Relaxed structures from a DFT study of an O vacancy near the interface of Al2O3 on 4H-SiC(0001)

They can include metastable forms and reference structures, such as a clean host or a free molecule. Learned potentials proposed many of the starting structures, and made any amorphous part.

A periodic cell (Al100C150H8O161Si150), relaxed in HSE06:
569
Lattice="10.6706 11.0892 0 -11.5242 11.0892 0 0.2194 0.2714 24.2736" pbc="T T T"
C -3.359 11.877 0.127
C 7.74 11.877 0.122
C -0.782 3.075 0.227
C -3.794 3.738 0.217
C -4.624 6.647 0.228
C 0.425 8.2 0.212
C -5.525 9.619 0.183
C 5.575 9.619 0.187
C -1.21 14.164 0.225
C -4.221 14.827 0.217
C -7.253 15.519 0.183
C 3.845 15.519 0.181
C -5.049 17.737 0.229
C 0 19.29 0.205
C -2.855 19.994 0.249
C 0.046 0.082 0.286
C -7.68 7.509 0.277
C 3.419 7.51 0.284
C -2.431 8.904 0.257
C -8.521 10.472 0.274
C 2.577 10.472 0.276
C -0.382 11.171 0.292
C -6.361 12.599 0.323
C 4.737 12.599 0.322
C 2.204 2.329 0.374
C 1.28 5.23 0.374
C -1.647 5.971 0.433
C 1.778 13.418 0.373
C 0.853 16.317 0.367
C -2.074 17.06 0.431
Si -2.501 2.512 0.795
Si -6.369 6.184 0.771
Si 4.729 6.184 0.773
Si -4.215 8.393 0.795
Si 6.885 8.393 0.794
Si -5.051 11.346 0.809
Si 6.049 11.346 0.808
Si -2.928 13.601 0.796
Si 5.171 14.351 0.849
Si 0.449 1.832 0.885
Si -3.376 5.44 0.908
Si 1.693 7.008 0.873
Si -7.189 9.202 0.905
Si 3.91 9.203 0.909
Si -10.234 9.892 0.885
Si 0.863 9.891 0.888
Si -2.108 10.672 0.86
Si 8.991 10.673 0.855
Si 0.022 12.921 0.885
Si -5.927 14.351 0.85
Si -3.803 16.53 0.908
Si 1.266 18.096 0.868
Si 2.625 4.048 1.006
Si -1.194 7.692 0.993
Si -8.045 12.154 0.988
Si 3.053 12.153 0.989
Si 2.198 15.136 1.003
Si -1.62 18.782 0.988
Si -0.401 4.733 1.06
Si -0.828 15.821 1.057
C -2.505 2.515 2.727
C -6.37 6.219 2.708
C 4.728 6.219 2.71
C -4.2 8.432 2.715
C 6.9 8.432 2.715
C -5.064 11.379 2.728
C 6.035 11.379 2.728
C -2.932 13.604 2.727
C 0.483 1.797 2.78
C -3.373 5.464 2.793
C 1.742 6.962 2.779
C -1.224 7.7 2.847
C -7.216 9.199 2.779
C 3.883 9.2 2.783
C -10.191 9.918 2.777
C 0.907 9.919 2.779
C -2.083 10.661 2.758
C 9.015 10.661 2.755
C -8.06 12.141 2.832
C 3.038 12.141 2.832
C 0.057 12.886 2.78
C -5.929 14.352 2.755
C 5.168 14.353 2.754
C 2.183 15.109 2.849
C -3.799 16.554 2.792
C 1.315 18.051 2.775
C -1.65 18.79 2.843
C 2.61 4.019 2.852
C -0.387 4.735 2.89
C -0.814 15.824 2.887
Si -1.236 1.296 3.395
Si -2.109 4.227 3.435
Si -5.087 4.991 3.39
Si 3.04 5.754 3.418
Si -2.945 7.198 3.409
Si -5.92 7.942 3.359
Si 5.18 7.942 3.36
Si -8.918 8.685 3.412
Si 2.18 8.685 3.414
Si -0.805 9.435 3.42
Si -3.789 10.155 3.378
Si 7.31 10.156 3.378
Si -6.761 10.904 3.415
Si 4.338 10.905 3.416
Si -9.776 11.64 3.42
Si 1.322 11.641 3.42
Si -1.662 12.385 3.394
Si -4.639 13.11 3.367
Si 6.459 13.111 3.367
Si -7.619 13.872 3.438
Si 3.479 13.873 3.436
Si -2.535 15.317 3.434
Si -5.513 16.079 3.391
Si 2.612 16.843 3.417
Si -3.371 18.287 3.408
Si -1.232 20.524 3.419
Si 0.903 3.504 3.464
Si 0.054 6.472 3.464
Si 0.477 14.594 3.462
Si -0.374 17.562 3.462
C -1.231 1.296 5.296
C 0.908 3.504 5.338
C -2.095 4.239 5.321
C 3.041 5.738 5.31
C 0.054 6.467 5.339
C -2.944 7.206 5.3
C -5.925 7.945 5.27
C 5.175 7.945 5.271
C -8.914 8.683 5.306
C 2.185 8.683 5.306
C -0.802 9.434 5.306
C -3.791 10.157 5.278
C 7.307 10.158 5.28
C -6.775 10.902 5.301
C 4.324 10.903 5.303
C -9.769 11.639 5.308
C 1.329 11.64 5.308
C -1.658 12.386 5.294
C -4.646 13.114 5.275
C 6.452 13.115 5.276
C -7.626 13.862 5.319
C 3.471 13.863 5.318
C 0.481 14.594 5.337
C -2.521 15.329 5.319
C -5.508 16.082 5.288
C 5.589 16.082 5.288
C 2.613 16.828 5.309
C -0.374 17.557 5.338
C -3.369 18.295 5.3
C -1.229 20.524 5.307
Si 0.476 1.778 5.939
Si 2.617 4.009 5.939
Si -0.382 4.738 5.946
Si -3.373 5.482 5.924
Si -6.351 6.227 5.924
Si 4.748 6.227 5.924
Si 1.761 6.961 5.947
Si -1.235 7.706 5.928
Si -4.224 8.438 5.917
Si 6.876 8.439 5.919
Si -7.203 9.175 5.923
Si 3.897 9.176 5.922
Si 0.906 9.914 5.932
Si -2.089 10.66 5.918
Si 9.009 10.661 5.922
Si -5.068 11.389 5.913
Si 6.032 11.39 5.915
Si -8.059 12.133 5.927
Si 3.04 12.134 5.926
Si 0.05 12.868 5.937
Si -2.948 13.607 5.926
Si 8.149 13.606 5.929
Si -5.914 14.356 5.919
Si 5.183 14.356 5.919
Si 2.19 15.098 5.938
Si -0.808 15.828 5.945
Si -3.799 16.572 5.924
Si 1.333 18.05 5.947
Si -1.662 18.796 5.93
Si 0.479 21.003 5.934
C 0.482 1.777 7.822
C 2.617 4.005 7.824
C -0.379 4.737 7.828
C -3.362 5.489 7.805
C 4.75 6.227 7.813
C 1.76 6.952 7.829
C -1.233 7.709 7.804
C -4.227 8.439 7.804
C 6.874 8.44 7.808
C -7.209 9.177 7.819
C 3.891 9.177 7.817
C 0.911 9.906 7.815
C -2.091 10.661 7.803
C 9.009 10.662 7.808
C -5.078 11.387 7.798
C 6.023 11.388 7.802
C -8.059 12.134 7.81
C 3.04 12.135 7.808
C 0.055 12.866 7.819
C -2.952 13.609 7.814
C 8.146 13.608 7.819
C -5.911 14.36 7.806
C 5.187 14.36 7.806
C 2.19 15.094 7.823
C -0.806 15.827 7.827
C -3.788 16.579 7.805
C 4.322 17.316 7.813
C 1.333 18.041 7.83
C -1.659 18.799 7.808
C 0.483 20.995 7.818
Si -0.813 3.003 8.438
Si -1.658 5.989 8.444
Si -2.521 8.934 8.436
Si 8.579 8.937 8.445
Si -0.374 11.134 8.433
Si -3.384 11.88 8.438
Si 7.717 11.88 8.447
Si -6.347 12.631 8.423
Si 4.752 12.631 8.423
Si -9.33 13.368 8.448
Si 1.767 13.367 8.446
Si -1.24 14.093 8.434
Si -7.194 15.588 8.438
Si 3.903 15.588 8.438
Si -2.084 17.079 8.445
Si -0.799 22.223 8.439
Si 1.33 5.226 8.461
Si -4.638 6.713 8.452
Si 3.466 7.453 8.454
Si 0.474 8.18 8.45
Si -5.502 9.665 8.458
Si 5.598 9.665 8.459
Si -8.488 10.415 8.456
Si 2.612 10.416 8.451
Si -4.209 14.87 8.454
Si 6.888 14.869 8.455
Si 0.904 16.316 8.461
Si -5.063 17.802 8.453
Si 3.038 18.542 8.455
Si 0.048 19.269 8.454
C -0.824 2.988 10.317
C -1.64 6.006 10.315
C -4.633 6.709 10.334
C 3.456 7.448 10.349
C 0.482 8.167 10.343
C -2.526 8.941 10.312
C 8.576 8.946 10.327
C -0.369 11.119 10.314
C -3.407 11.874 10.333
C 7.697 11.873 10.35
C -6.347 12.645 10.293
C 4.753 12.645 10.294
C -1.253 14.078 10.313
C -7.192 15.582 10.332
C 3.904 15.581 10.331
C -2.066 17.096 10.316
C -5.057 17.799 10.337
C 0.056 19.255 10.347
C -0.792 22.209 10.322
C 1.328 5.209 10.367
C -5.514 9.659 10.364
C 5.587 9.659 10.363
C -8.491 10.429 10.364
C 2.61 10.429 10.355
C -9.323 13.375 10.356
C 1.773 13.373 10.355
C -4.198 14.892 10.368
C 6.899 14.893 10.369
C 0.902 16.298 10.368
C 3.028 18.537 10.352
Si 0.478 1.766 10.903
Si 2.63 4.009 10.944
Si -0.411 4.728 10.941
Si 4.765 6.225 10.94
Si 0.907 9.885 10.95
Si -2.1 10.659 10.9
Si 9.009 10.663 10.923
Si 0.048 12.854 10.896
Si -2.968 13.595 10.894
Si 8.131 13.599 10.904
Si -5.898 14.36 10.915
Si 5.201 14.36 10.915
Si 2.202 15.096 10.943
Si -0.838 15.816 10.94
Si 4.338 17.313 10.939
Si -3.313 5.551 11.031
Si 1.752 6.925 10.964
Si -1.241 7.728 10.957
Si -4.224 8.425 10.993
Si 6.875 8.426 10.996
Si -7.222 9.17 10.956
Si 3.878 9.17 10.952
Si -5.122 11.387 10.975
Si 5.977 11.386 10.979
Si -8.034 12.162 10.959
Si 3.065 12.16 10.956
Si -3.738 16.638 11.031
Si 1.326 18.014 10.97
Si -1.665 18.816 10.968
Si 0.477 20.97 10.964
H 0.509 1.718 12.377
H 4.736 6.199 12.43
H 0.074 12.806 12.371
H 4.309 17.285 12.43
O -0.53 4.656 12.523
O -2.023 10.736 12.534
O -0.955 15.745 12.521
O 2.792 4.025 12.626
O 1.835 6.88 12.626
O -1.353 7.905 12.61
O -4.189 8.293 12.591
O 6.913 8.293 12.594
O -7.354 9.265 12.61
O 3.755 9.261 12.603
O 0.889 9.687 12.593
O 9.131 10.752 12.564
O -5.35 11.441 12.605
O 5.749 11.436 12.609
O -7.885 12.261 12.635
O 3.212 12.254 12.633
O -3.086 13.533 12.557
O 8.014 13.549 12.566
O -5.901 14.287 12.588
O 5.197 14.287 12.587
O 2.364 15.112 12.623
O 1.409 17.973 12.633
O -1.77 18.991 12.623
O 0.44 20.755 12.611
O -3.11 5.726 12.657
O -3.53 16.809 12.658
Al -2.991 7.427 13.549
Al -6.855 10.843 13.476
Al 4.242 10.831 13.47
Al -7.483 14.007 13.544
Al 3.616 14.009 13.544
Al -3.41 18.516 13.548
Al -1.727 4.074 13.665
Al 2.013 8.488 13.667
Al -0.944 9.435 13.683
Al -1.964 12.125 13.747
Al -4.614 13.447 13.745
Al 6.487 13.455 13.749
Al -2.16 15.17 13.66
Al 1.606 19.603 13.671
Al -1.353 20.535 13.71
Al 9.151 12.122 13.796
Al 2.556 5.415 13.933
Al 2.128 16.506 13.927
O -0.752 2.601 14.143
O -1.194 13.691 14.132
O -0.636 11.109 14.415
O 10.452 11.101 14.538
O -3.349 3.769 14.587
O -2.405 8.903 14.612
O -8.371 10.13 14.605
O 2.719 10.126 14.595
O -3.568 12.115 14.598
O 7.529 12.116 14.604
O -6.379 13.043 14.629
O 4.719 13.054 14.633
O -3.78 14.857 14.582
O -2.829 19.99 14.612
O 3.94 4.392 14.728
O 2.872 7.078 14.722
O 3.511 15.486 14.724
O 2.449 18.172 14.722
O 0.478 8.794 14.774
O 0.06 19.927 14.841
Al 1.073 11.007 14.875
O -9.504 12.724 14.923
O 1.586 12.72 14.896
O 1.274 4.534 14.957
Al -10.023 11.001 15.037
O 0.847 15.608 14.951
Al 0.719 2.781 15.076
O -1.322 5.201 15.053
O -5.946 10.469 15.132
O 5.135 10.482 15.139
Al 0.28 13.856 15.057
O -1.749 16.288 15.053
O -3.457 6.815 15.238
O -3.886 17.901 15.234
Al -3.124 5.134 15.72
Al -3.56 16.22 15.719
Al -4.415 11.184 15.778
Al 6.675 11.186 15.78
Al 0.146 5.473 15.977
Al -0.278 16.529 15.977
Al -7.273 9.616 16.058
Al 3.81 9.615 16.064
Al -2.949 8.38 16.218
Al -6.787 12.47 16.237
Al 4.303 12.457 16.233
Al -3.385 19.465 16.212
Al -7.085 15.478 16.418
Al 4.017 15.467 16.411
Al 2.83 7.16 16.48
Al 2.426 18.241 16.476
O 0.964 6.889 16.606
Al 0.367 8.617 16.602
O 0.57 10.661 16.63
O -0.575 13.472 16.639
O 0.562 17.932 16.611
Al -0.056 19.612 16.642
O -0.13 2.381 16.653
O -6.583 8.011 16.828
O 4.521 8.007 16.82
O -8.811 8.882 16.831
O 2.301 8.877 16.849
O -5.298 15.461 16.759
O 5.797 15.454 16.756
O -3.737 10.014 16.896
O 7.358 10.011 16.89
O -5.128 12.474 16.889
O 5.958 12.463 16.892
O -7.618 11.117 17.017
O 3.459 11.117 17.026
O -7.479 13.859 17.135
O 3.61 13.852 17.127
O -1.828 19.527 17.143
O -1.397 8.459 17.153
O -2.212 5.064 17.322
O 3.246 5.533 17.263
O -2.634 16.157 17.318
O 2.832 16.615 17.261
Al 0.277 0.839 17.422
O 0.348 4.7 17.63
Al -0.199 12.026 17.567
O -0.077 15.775 17.641
O -3.813 7.447 17.711
Al -4.681 14.034 17.698
Al 6.424 14.028 17.686
O -4.242 18.537 17.708
Al -1.055 3.555 17.76
Al -9.202 10.457 17.797
Al -1.491 14.65 17.759
Al 1.912 10.433 17.859
O 8.104 13.691 18.044
O -3 13.716 18.095
Al -5.473 7.782 18.205
Al 5.62 7.781 18.199
Al 1.875 5.16 18.415
Al -2.464 6.475 18.361
O -9.697 12.178 18.36
O 1.41 12.178 18.384
Al 1.458 16.247 18.411
Al -2.888 17.573 18.355
O -1.448 11.224 18.545
O 9.69 11.221 18.502
O 0.574 9.058 18.63
Al -8.264 13.193 18.571
Al 2.847 13.19 18.573
O 0.136 20.138 18.573
Al -3.98 10.311 18.683
Al 7.108 10.318 18.674
O -5.56 9.481 18.888
O 5.536 9.48 18.888
Al -1.206 9.067 18.978
Al -1.64 20.182 18.97
O 2.36 3.545 19.199
O -0.898 13.702 19.243
O 1.949 14.635 19.203
O -0.523 2.68 19.291
O -8.42 9.98 19.298
O 2.693 9.983 19.349
O -1.288 7.239 19.422
Al -2.381 12.545 19.404
Al 8.743 12.545 19.37
O -5.366 14.548 19.363
O 5.74 14.547 19.356
O -1.716 18.342 19.419
O -5.744 6.46 19.515
O 5.356 6.46 19.514
O -4.16 11.9 19.549
O 6.949 11.905 19.537
O -6.939 12.27 19.48
O 4.171 12.272 19.483
O -2.913 9.305 19.616
O 8.184 9.321 19.606
O 1.693 6.426 19.683
Al -6.815 10.458 19.661
Al 4.3 10.463 19.678
O 1.268 17.521 19.673
O -2.974 5.516 19.769
Al 1.773 8.415 19.845
O -3.396 16.608 19.762
Al 1.354 19.516 19.818
Al -4.628 5.115 19.946
Al -5.052 16.206 19.946
Al 0.988 2.838 20.115
Al 0.581 13.923 20.119
Al -5.618 13.136 20.455
Al 5.494 13.139 20.45
O -7.727 8.131 20.607
O 3.366 8.118 20.624
Al -1.674 6.291 20.927
Al -2.101 17.387 20.921
O -1.319 20.782 20.947
O -0.897 9.697 20.967
O -10.015 12.457 21.044
Al -6.678 6.893 21.058
Al 4.424 6.886 21.06
O 1.086 12.457 21.055
O 0.692 4.176 21.211
O -1.915 12.242 21.206
O 9.183 12.218 21.189
O 0.251 15.268 21.195
Al 1.506 5.808 21.431
Al -2.588 9.188 21.415
Al 8.511 9.193 21.407
O -6.604 10.319 21.429
O 4.502 10.317 21.441
Al 1.075 16.9 21.423
O 1.362 9.092 21.529
Al -0.377 11.349 21.502
Al 10.725 11.347 21.494
O 0.936 20.185 21.507
O 3.423 5.468 21.61
O -7.11 13.64 21.612
O 3.991 13.645 21.61
O 2.991 16.562 21.606
O -0.078 6.843 21.733
O -2.823 7.4 21.716
O -0.503 17.934 21.727
O -3.249 18.494 21.711
O -4.656 5.144 21.784
O -4.326 13.428 21.792
O 6.777 13.427 21.789
O -5.078 16.236 21.782
O -5.379 7.873 21.858
O 5.721 7.87 21.858
O -1.852 4.698 22.021
Al -8.081 9.328 22.047
O -3.842 10.358 21.971
O 7.256 10.354 21.97
O -2.281 15.789 22.016
Al 3.02 9.326 22.051
Al -8.55 12.532 22.132
Al 2.557 12.533 22.136
Al -3.275 12.03 22.384
Al 7.829 12.027 22.374
Al -3.441 3.956 22.522
Al -0.015 8.526 22.532
Al -5.36 9.594 22.488
Al 5.742 9.589 22.496
Al -3.87 15.046 22.522
Al -0.438 19.616 22.523
Al -4.219 6.783 22.573
Al -7.587 15.151 22.626
Al 3.514 15.155 22.622
Al -4.641 17.873 22.573
Al -0.258 4.221 22.744
Al -0.688 15.308 22.74
O -8.343 10.962 23.047
O -7.575 8.056 23.139
O 3.532 8.061 23.148
O -1.746 9.143 23.133
O 2.757 10.963 23.05
O -11.14 11.433 23.146
O -2.167 20.237 23.124
O 2.607 2.813 23.194
O 1.224 5.27 23.235
O -0.047 11.433 23.153
O 2.183 13.905 23.192
O 0.794 16.355 23.227
H -6.168 12.866 23.503
H 4.931 12.867 23.503
H -1.376 6.289 23.619
H -1.804 17.377 23.616
